Relaxed surfaces of MgIn2Te4 (I-4)

Miller indices refer to the conventional cell with roughly a = 6.3 Å, c = 12.6 Å. A slab's termination, or an adsorbate's site, needn't be the most stable one. Unless it was free, the lattice is the bulk crystal's, which may come from another functional.

A (101) slab (6 In, 3 Mg and 12 Te atoms), relaxed in r2SCAN with the first 9 atoms held:
21
Lattice="6.3456 0 0 -3.1728 7.0431 0 0 0 30.0291" pbc="T T F"
Te -1.465 3.335 11.529
Te 1.707 6.463 12.835
Mg 3.173 4.184 13.598
Te 1.465 2.015 14.145
In 0 6.991 15.015
Te -1.707 4.924 15.885
In 0 2.755 16.431
Te 4.881 0.477 17.194
Te 1.707 3.605 18.5
Te 4.717 2.185 7.004
Mg 6.002 0.316 8.417
Te 1.507 4.916 8.469
In 3.281 2.826 9.204
Te 1.572 0.82 10.352
In -0.014 5.581 10.72
Mg 3.224 1.396 19.228
Te -1.527 6.137 19.721
In 0.09 4.007 20.749
In 2.83 6.649 21.513
Te 4.633 2.014 21.644
Te 1.63 4.694 22.961

A (001) slab (8 In, 4 Mg and 16 Te atoms), relaxed in r2SCAN:
28
Lattice="8.974 0 0 0 8.974 0 0 0 26.9159" pbc="T T F"
In 6.73 6.73 6.602
Te 0.091 6.726 8.574
Te 4.396 6.735 8.574
Te 8.119 2.215 8.811
Te 5.342 2.272 8.811
Mg 8.875 4.613 10.352
In 4.683 4.665 10.378
Mg 4.586 8.848 10.352
In 8.778 8.796 10.378
Te 2.193 0.155 11.898
Te 2.294 4.332 11.898
Te 6.788 4.773 12.218
Te 6.673 8.688 12.218
In 6.73 2.243 13.458
In 2.243 6.73 13.458
Te 0.286 2.186 14.697
Te 4.201 2.301 14.697
Te 8.819 6.68 15.018
Te 4.642 6.781 15.018
In 4.309 0.196 16.537
In 0.178 4.291 16.537
Mg 0.126 0.099 16.564
Mg 4.361 4.388 16.564
Te 6.702 0.855 18.105
Te 6.759 3.632 18.105
Te 2.248 4.578 18.342
Te 2.239 8.883 18.342
In 2.243 2.243 20.314

A (110) slab (6 In, 3 Mg and 12 Te atoms), relaxed in r2SCAN with the first 7 atoms held:
21
Lattice="7.7247 0 0 -2.5121 7.3048 0 0 0 25.7293" pbc="T T F"
Te -0.073 2.808 11.657
Mg 0 0 11.828
In 2.606 3.652 11.828
Te 2.533 6.46 12
Te 3.883 2.531 14.072
In -1.256 3.652 14.072
Te -1.036 6.462 14.072
Te 0.14 2.618 6.397
Te 2.481 6.491 7.176
In 7.486 0.377 7.782
Mg 2.17 3.748 7.771
Te 4.057 2.809 9.512
Te -1.287 6.126 9.514
In 3.803 0.01 9.645
Te 2.559 6.429 16.017
Te -0.038 2.794 16.433
Mg 2.655 3.664 16.449
In 5.196 7.28 16.398
In 3.449 0.365 17.985
Te -1.256 6.166 18.569
Te 4.017 2.871 18.667

A (103) slab (8 In, 4 Mg and 16 Te atoms), relaxed in r2SCAN with the first 12 atoms held:
28
Lattice="6.3456 0 0 -3.1728 11.4078 0 0 0 27.5204" pbc="T T F"
In 3.173 4.284 11.137
Te 1.465 6.439 11.74
In 3.173 8.665 12.012
Te 1.465 10.89 12.283
Mg 0 1.637 12.886
Te 4.88 3.994 13.355
Te -1.465 8.041 14.165
In 0 10.398 14.635
Te 1.465 1.144 15.238
In 3.173 3.37 15.509
Te 1.465 5.596 15.781
Mg 3.173 7.75 16.384
Te 1.527 7.254 7.029
Te 4.93 0.446 7.376
In 2.733 9.383 8.085
Te 4.602 4.707 8.715
In -0.322 2.338 8.965
Mg 0.051 6.876 9.304
Te -1.465 9.272 9.847
Te 1.781 1.842 10.672
Te 1.739 10.149 16.829
Te 4.912 2.782 17.62
In 0.098 5.134 18.257
In -0.384 9.704 18.605
Te -1.733 7.286 18.747
Mg 2.781 2.588 19.438
Te 1.666 0.186 20.081
Te 1.582 4.761 20.479
